Relaxed structures from a DFT study of an ordered monolayer of the thiol C10H5F17S (R-SH → RS* + ½ H2, R = 1H,1H,2H,2H-perfluorodecyl) on bare Mo(110)

They can include metastable forms, forms that only their symmetry keeps from distorting, and reference structures, such as a clean host or a free molecule. Many lattices were held, and may come from another functional. Learned potentials proposed many of the starting structures, and made any amorphous part.

A slab (10 C, 17 F, 4 H, 16 Mo and 1 S atoms), relaxed in rev-vdW-DF2 with the first 8 atoms held:
48
Lattice="5.4456 0 0 -1.8152 5.1342 0 0 0 42" pbc="T T F"
Mo 0.908 1.284 1
Mo 3.63 1.284 1
Mo 0 3.851 1
Mo 2.723 3.851 1
Mo 0 0 3.223
Mo 2.723 0 3.223
Mo -0.908 2.567 3.223
Mo 1.815 2.567 3.223
Mo 0.893 1.293 5.395
Mo 2.728 3.847 5.447
Mo 3.625 1.284 5.483
Mo -0.003 3.856 5.482
Mo 2.662 0.041 7.59
Mo 1.792 2.576 7.646
Mo 5.432 0.018 7.654
Mo -0.826 2.508 7.681
S 3.152 3.535 9.378
C 3.22 3.414 11.222
H -0.624 4.89 11.283
H 3.061 2.355 11.47
H 2.357 4.001 11.568
H -0.108 3.223 11.683
C -0.921 3.958 11.796
C -1.142 4.264 13.269
F 5.218 0.177 13.382
F 2.481 0.634 13.448
F 3.748 3.167 13.887
F 1.026 3.619 13.926
C 0.139 4.656 14.058
C -0.074 4.956 15.584
F 0.87 0.87 15.682
F 3.586 1.297 15.845
F -0.627 3.848 16.154
F 2.089 4.273 16.299
C 3.03 0.184 16.399
C 2.759 0.463 17.925
F 1.869 1.496 18.021
F 4.576 1.974 18.234
F 0.401 4.476 18.477
F 3.11 4.953 18.678
C 4.026 0.844 18.764
C 3.738 1.113 20.281
F 2.851 2.145 20.392
F 0.095 2.643 20.694
F 1.39 5.126 20.844
F 0.461 0.512 21.12
C -0.462 1.499 21.139
F 4.578 1.684 22.416

A slab (10 C, 17 F, 4 H, 16 Mo and 1 S atoms), relaxed in rev-vdW-DF2 with the first 8 atoms held:
48
Lattice="-5.4456 0 0 -0.9076 -5.1342 0 0 0 42" pbc="T T F"
Mo -5.446 -3.851 1
Mo -2.723 -3.851 1
Mo -3.63 -1.284 1
Mo -0.908 -1.284 1
Mo -4.538 -2.567 3.223
Mo -1.815 -2.567 3.223
Mo -2.723 0 3.223
Mo 0 0 3.223
Mo -5.433 -3.843 5.441
Mo -2.716 -3.877 5.453
Mo -3.628 -1.284 5.482
Mo -0.911 -1.28 5.461
Mo -6.345 -5.124 7.649
Mo -3.68 -5.114 7.636
Mo -4.505 -2.606 7.581
Mo -1.789 -2.572 7.638
S -1.282 -1.024 9.496
H -4.152 -4.695 9.978
C -2.582 -0.215 10.592
H -3.189 -1.046 10.975
H -2.185 -3.748 11.291
C -2.83 -4.544 11.703
F -4.519 -2.861 11.885
H -1.296 -0.063 12.332
C -3.901 -3.899 12.571
F -4.895 -4.812 12.864
F -2.469 -2.322 13.598
C -3.343 -3.335 13.917
F -5.085 -1.769 14.35
F -2.636 -4.34 14.518
C -4.404 -2.796 14.941
F -5.28 -3.805 15.216
F -2.915 -1.291 16.045
C -3.807 -2.292 16.306
F -5.523 -0.69 16.757
F -3.147 -3.333 16.892
C -4.884 -1.754 17.323
F -5.793 -2.746 17.554
F -3.372 -0.319 18.489
C -4.296 -1.3 18.708
F -1.434 -4.786 19.178
F -3.681 -2.368 19.295
C -5.363 -0.747 19.716
F -0.858 -1.708 19.952
F -4.756 -4.491 20.974
C -4.789 -0.317 21.109
F -1.272 -4.956 21.847
F -4.254 -1.37 21.761

A slab (10 C, 17 F, 4 H, 16 Mo and 1 S atoms), relaxed in rev-vdW-DF2 with the first 8 atoms held:
48
Lattice="-5.4456 0 0 -0.9076 -5.1342 0 0 0 42" pbc="T T F"
Mo -5.446 -3.851 1
Mo -2.723 -3.851 1
Mo -3.63 -1.284 1
Mo -0.908 -1.284 1
Mo -4.538 -2.567 3.223
Mo -1.815 -2.567 3.223
Mo -2.723 0 3.223
Mo 0 0 3.223
Mo -3.654 -1.304 5.435
Mo -0.91 -1.261 5.448
Mo -5.446 -3.852 5.473
Mo -2.718 -3.858 5.454
Mo -3.671 -5.126 7.638
Mo -4.579 -2.524 7.621
Mo -1.82 -2.546 7.616
Mo -5.382 -0.032 7.668
S -2.314 -4.164 9.379
C -2.269 -4.654 11.171
H -1.758 -0.547 11.159
H -1.216 -4.674 11.487
H -4.004 -3.358 11.47
C -3.118 -3.713 12.025
H -2.539 -2.83 12.336
F -3.687 -0.228 12.889
C -3.616 -4.447 13.259
F -5.272 -2.836 13.756
F -1.684 -0.037 13.828
C -4.219 -3.5 14.343
F -3.251 -2.588 14.663
F -5.731 -5.042 15.336
C -4.72 -4.184 15.663
F -3.683 -4.896 16.19
F -0.824 -2.46 16.232
C -5.244 -3.189 16.763
F -4.224 -2.346 17.1
F -1.348 -4.714 17.749
C -5.754 -3.891 18.076
F -4.735 -4.641 18.588
F -1.829 -2.155 18.691
C -0.802 -2.9 19.193
F -5.217 -2.069 19.531
F -2.345 -4.428 20.202
C -1.301 -3.6 20.503
F -5.73 -4.338 21.035
F -2.83 -1.869 21.193
C -1.798 -2.627 21.624
F -0.801 -1.818 22.042
F -2.218 -3.373 22.671

A slab (10 C, 17 F, 4 H, 20 Mo and 1 S atoms), relaxed in rev-vdW-DF2 with the first 10 atoms held:
52
Lattice="-6.3532 2.5671 0 -0.9076 -5.1342 0 0 0 42" pbc="T T F"
Mo -2.723 -3.851 1
Mo -6.353 -1.284 1
Mo -3.63 -1.284 1
Mo -0.908 -1.284 1
Mo -4.538 1.284 1
Mo -4.538 -2.567 3.223
Mo -1.815 -2.567 3.223
Mo -5.446 0 3.223
Mo -2.723 0 3.223
Mo 0 0 3.223
Mo -2.71 -3.838 5.431
Mo -4.528 1.264 5.447
Mo -6.352 -1.292 5.459
Mo -3.634 -1.285 5.457
Mo -0.911 -1.276 5.455
Mo -4.518 -2.587 7.613
Mo -1.754 -2.622 7.604
Mo -5.494 0.013 7.622
Mo -2.696 0.002 7.643
Mo -0.025 -0.008 7.598
S -4.088 -0.939 9.418
H -6.691 -0.988 10.621
H -4.782 0.836 10.852
C -4.684 -0.243 11.044
C -6.004 -0.872 11.481
H -3.877 -0.418 11.767
H -5.844 -1.865 11.928
F -0.795 -1.389 11.856
F -2.452 -3.571 12.286
C -6.684 0.036 12.491
C -1.531 -3.196 13.235
F -5.778 0.452 13.446
F -2.758 -1.203 13.677
F -1.054 -4.322 13.851
F -4.389 -3.333 14.156
C -2.249 -2.308 14.312
C -3.432 -3.007 15.077
F -1.323 -1.903 15.223
F -4.576 -0.983 15.608
F -2.968 -4.148 15.663
F -5.293 1.888 16.09
C -4.091 -2.117 16.196
C -5.264 -2.81 16.981
F -3.13 -1.777 17.101
F -6.551 -0.827 17.361
F -3.848 1.249 17.655
C -5.982 -1.88 18.02
F -0.838 -0.457 18.036
C -7.122 -2.564 18.846
F -5.064 -1.406 18.911
F -5.738 1.548 19.589
F -1.299 -4.203 19.676

A slab (10 C, 17 F, 4 H, 20 Mo and 1 S atoms), relaxed in rev-vdW-DF2 with the first 10 atoms held:
52
Lattice="-6.3532 2.5671 0 -0.9076 -5.1342 0 0 0 42" pbc="T T F"
Mo -2.723 -3.851 1
Mo -6.353 -1.284 1
Mo -3.63 -1.284 1
Mo -0.908 -1.284 1
Mo -4.538 1.284 1
Mo -4.538 -2.567 3.223
Mo -1.815 -2.567 3.223
Mo -5.446 0 3.223
Mo -2.723 0 3.223
Mo 0 0 3.223
Mo -3.62 -1.301 5.448
Mo -0.893 -1.269 5.428
Mo -2.726 -3.851 5.458
Mo -6.357 -1.275 5.456
Mo -4.537 1.276 5.46
Mo -4.585 -2.553 7.622
Mo -1.788 -2.563 7.643
Mo -5.471 -0.007 7.599
Mo -2.702 -0.016 7.612
Mo -6.294 2.517 7.604
S -3.172 -3.496 9.424
H -4.858 1.567 10.647
H -3.904 -1.681 10.791
C -3.778 -2.749 11.027
C -5.079 -3.392 11.498
H -2.963 -2.873 11.752
F -6.242 -1.339 11.799
H -3.982 0.775 11.992
F -0.648 -0.913 12.274
C -5.777 -2.459 12.472
C -6.075 2.025 13.219
F -4.883 -2.008 13.423
F -1.822 -3.661 13.657
F -5.61 0.898 13.842
F -2.592 -0.623 14.125
C -1.338 -4.776 14.293
C -1.63 -0.321 15.049
F -6.764 -1.825 15.211
F -3.658 -3.421 15.581
F -1.19 -1.475 15.629
F -4.402 -0.523 16.065
C -2.278 0.575 16.17
C -3.458 -0.106 16.956
F -2.221 -4.229 17.076
F -5.599 -3.227 17.363
F -2.964 -1.192 17.623
F -6.306 -0.259 17.986
C -4.157 0.827 18.006
C -5.323 0.161 18.811
F -3.232 1.258 18.911
F -4.881 -0.886 19.54
F -5.835 1.09 19.652

A slab (10 C, 17 F, 4 H, 20 Mo and 1 S atoms), relaxed in rev-vdW-DF2 with the first 10 atoms held:
52
Lattice="-6.3532 2.5671 0 -0.9076 -5.1342 0 0 0 42" pbc="T T F"
Mo -2.723 -3.851 1
Mo -6.353 -1.284 1
Mo -3.63 -1.284 1
Mo -0.908 -1.284 1
Mo -4.538 1.284 1
Mo -4.538 -2.567 3.223
Mo -1.815 -2.567 3.223
Mo -5.446 0 3.223
Mo -2.723 0 3.223
Mo 0 0 3.223
Mo -3.621 -1.303 5.448
Mo -0.894 -1.269 5.43
Mo -2.725 -3.852 5.458
Mo -6.358 -1.275 5.456
Mo -4.538 1.277 5.46
Mo -4.585 -2.556 7.617
Mo -1.79 -2.563 7.646
Mo -5.473 -0.007 7.595
Mo -2.705 -0.02 7.614
Mo -6.297 2.518 7.604
S -3.165 -3.513 9.425
H -4.839 1.351 10.65
H -4.075 -1.711 10.71
C -3.852 -2.752 10.992
C -4.183 1.643 11.492
F -6.436 -1.539 11.647
H -3.032 -2.766 11.721
H -3.906 0.734 12.049
F -0.672 -1.192 12.271
C -5.884 -2.566 12.396
C -6.128 1.87 13.184
F -5.045 -1.978 13.324
F -1.965 -3.851 13.532
F -5.577 0.821 13.87
F -2.691 -0.792 14.024
C -0.543 0.207 14.211
C -1.736 -0.497 14.957
F -6.915 -1.91 15.136
F -3.76 -3.604 15.517
F -1.292 -1.657 15.522
F -4.483 -0.791 15.956
C -2.39 0.377 16.09
C -3.577 -0.315 16.856
F -2.342 -4.45 17.011
F -4.96 1.614 17.125
F -3.068 -1.364 17.57
C -4.335 0.636 17.844
F -6.365 -0.649 17.942
C -5.435 -0.052 18.719
F -3.44 1.214 18.697
F -6.042 0.905 19.46
F -4.9 -0.969 19.552

A slab (10 C, 17 F, 4 H, 24 Mo and 1 S atoms), relaxed in rev-vdW-DF2 with the first 12 atoms held:
56
Lattice="-8.1684 0 0 -0.9076 -5.1342 0 0 0 42" pbc="T T F"
Mo -8.168 -3.851 1
Mo -5.446 -3.851 1
Mo -2.723 -3.851 1
Mo -6.353 -1.284 1
Mo -3.63 -1.284 1
Mo -0.908 -1.284 1
Mo -7.261 -2.567 3.223
Mo -4.538 -2.567 3.223
Mo -1.815 -2.567 3.223
Mo -5.446 0 3.223
Mo -2.723 0 3.223
Mo 0 0 3.223
Mo -3.649 -1.31 5.426
Mo -0.906 -1.245 5.432
Mo -5.444 -3.869 5.46
Mo -2.718 -3.852 5.453
Mo -8.169 -3.834 5.464
Mo -6.355 -1.284 5.461
Mo -6.354 -5.119 7.619
Mo -7.264 -2.569 7.606
Mo -4.59 -2.524 7.607
Mo -1.833 -2.547 7.599
Mo -2.756 -0.002 7.626
Mo -8.101 -0.044 7.653
S -2.292 -4.147 9.344
H -8.577 -2.865 10.974
F -6.766 -0.204 11.075
C -2.247 -4.027 11.196
H -3.065 -3.332 11.438
H -2.506 -5.023 11.585
C -0.915 -3.499 11.726
F -6.222 -3.194 12.092
C -8.132 -4.604 12.15
F -4.312 -0.514 12.425
H -1.099 -2.872 12.613
C -6.901 -4.042 12.93
F -7.879 -0.365 12.983
C -5.874 -5.089 13.491
F -4.077 -3.544 13.797
F -7.394 -3.31 13.978
F -2.299 -1.082 14.065
F -5.636 -0.936 14.162
C -4.806 -4.485 14.479
C -2.9 -0.401 15.089
F -1.86 -4.159 15.187
F -5.448 -3.881 15.515
F -0.456 -1.765 15.897
F -3.606 -1.284 15.852
C -2.683 -4.9 15.987
F -7.831 -4.878 16.591
C -0.905 -0.811 16.764
F -3.257 -4.075 16.909
C -7.819 -0.215 17.484
F -1.677 -1.405 17.719
F -7.234 -1.2 18.202
F -0.911 -4.349 18.321

A slab (10 C, 17 F, 4 H, 24 Mo and 1 S atoms), relaxed in rev-vdW-DF2 with the first 12 atoms held:
56
Lattice="5.4456 0 0 -2.7228 7.7012 0 0 0 42" pbc="T T F"
Mo 0.908 1.284 1
Mo 3.63 1.284 1
Mo 0 3.851 1
Mo 2.723 3.851 1
Mo -0.908 6.418 1
Mo 1.815 6.418 1
Mo 0 0 3.223
Mo 2.723 0 3.223
Mo -0.908 2.567 3.223
Mo 1.815 2.567 3.223
Mo -1.815 5.134 3.223
Mo 0.908 5.134 3.223
Mo 0.899 1.273 5.448
Mo -0.883 6.427 5.434
Mo 3.615 1.286 5.469
Mo -0.001 3.84 5.47
Mo 2.724 3.852 5.46
Mo 1.832 6.412 5.467
Mo -0.89 2.524 7.595
Mo 0.86 5.162 7.62
Mo -2.721 7.697 7.584
Mo 0.007 7.699 7.6
Mo 1.817 2.552 7.653
Mo -1.777 5.119 7.652
S 2.274 4.202 9.447
H 2.187 6.895 10.3
H 0.408 5.031 10.769
C 1.485 4.96 10.983
C 2.12 6.317 11.243
F -0.253 1.391 11.528
H 3.143 6.213 11.641
F 0.075 7.478 11.644
H 1.656 4.248 11.8
C 1.295 7.135 12.212
F 3.095 2.496 12.532
C 4.722 0.754 12.648
F 0.349 0.408 13.426
C 3.821 1.765 13.44
F 1.017 6.406 13.352
F 0.229 3.247 13.616
F -1.708 4.923 13.864
F 2.962 1.077 14.237
C -0.822 2.76 14.342
C 3.766 3.976 14.853
F 2.494 3.553 15.089
F -0.346 2.074 15.422
F -0.931 6.923 15.611
F 0.226 4.653 16.121
F 2.48 6.176 16.091
C -1.135 4.624 16.174
C -1.641 6.087 16.415
F 3.926 3.841 17.224
F 0.982 0.223 17.909
C -1.478 6.598 17.882
F -0.211 6.395 18.313
F 3.11 5.973 18.716

A slab (10 C, 17 F, 4 H, 24 Mo and 1 S atoms), relaxed in rev-vdW-DF2 with the first 12 atoms held:
56
Lattice="0 7.7012 0 -5.4456 0 0 0 0 42" pbc="T T F"
Mo -4.538 1.284 1
Mo -1.815 1.284 1
Mo -2.723 3.851 1
Mo 0 3.851 1
Mo -3.63 6.418 1
Mo -0.908 6.418 1
Mo -2.723 0 3.223
Mo 0 0 3.223
Mo -3.63 2.567 3.223
Mo -0.908 2.567 3.223
Mo -4.538 5.134 3.223
Mo -1.815 5.134 3.223
Mo -4.528 1.301 5.435
Mo -2.741 3.843 5.435
Mo -1.8 1.276 5.475
Mo -0.019 3.851 5.472
Mo -3.632 6.422 5.479
Mo -0.908 6.419 5.465
Mo -2.772 0.034 7.612
Mo -0.914 2.549 7.593
Mo -3.641 2.564 7.607
Mo -4.488 5.096 7.632
Mo -0.001 0.013 7.66
Mo -1.858 5.133 7.666
S -0.444 6.082 9.42
H -4.406 3.791 10.341
C -5.222 5.648 11.111
H -0.505 3.6 11.214
C -4.993 4.146 11.212
H -4.288 6.224 11.191
F -3.105 1.876 11.638
H -0.509 6.014 11.845
F -5.157 1.61 12.45
C -4.223 3.801 12.467
F -2.982 4.427 12.45
C -3.965 2.265 12.636
F -2.098 7.679 13.237
F -4.888 4.258 13.582
F -4.166 7.29 13.944
C -3.382 1.838 14.028
C -3.031 0.313 14.18
F -2.246 2.566 14.258
F -1.43 5.614 14.84
F -4.311 2.145 14.975
C -2.455 7.629 15.598
F -1.246 0.549 15.737
F -3.468 5.47 15.718
C -2.255 6.087 15.82
F -0.523 3.679 16.536
F -3.301 0.384 16.565
C -1.642 5.699 17.211
F -2.577 3.475 17.297
C -1.419 4.162 17.421
F -0.429 6.305 17.364
F -2.479 6.124 18.201
F -0.937 3.973 18.671
